Relaxed crystal structures

MoO2 (P63/mmc), relaxed in r2SCAN+D4:
{"group": "P6_3/mmc", "cell": {"a": 2.804, "c": 10.004}, "sites": [["Mo", "2c", "1/3", "2/3", 0.25], ["O", "4f", "1/3", "2/3", 0.6286]]}

HfCl2 (P63/mmc), relaxed in r2SCAN+D4:
{"group": "P6_3/mmc", "cell": {"a": 3.329, "c": 13.237}, "sites": [["Hf", "2c", "1/3", "2/3", 0.25], ["Cl", "4f", "1/3", "2/3", 0.62]]}

WO2 (P63/mmc), relaxed in r2SCAN+D4:
{"group": "P6_3/mmc", "cell": {"a": 2.812, "c": 10.092}, "sites": [["W", "2c", "1/3", "2/3", 0.25], ["O", "4f", "1/3", "2/3", 0.6287]]}

Si2O (P63/mmc), relaxed in r2SCAN+D4:
{"group": "P6_3/mmc", "cell": {"a": 3.878, "c": 8.097}, "sites": [["O", "2c", "1/3", "2/3", 0.25], ["Si", "4f", "1/3", "2/3", 0.0471]]}
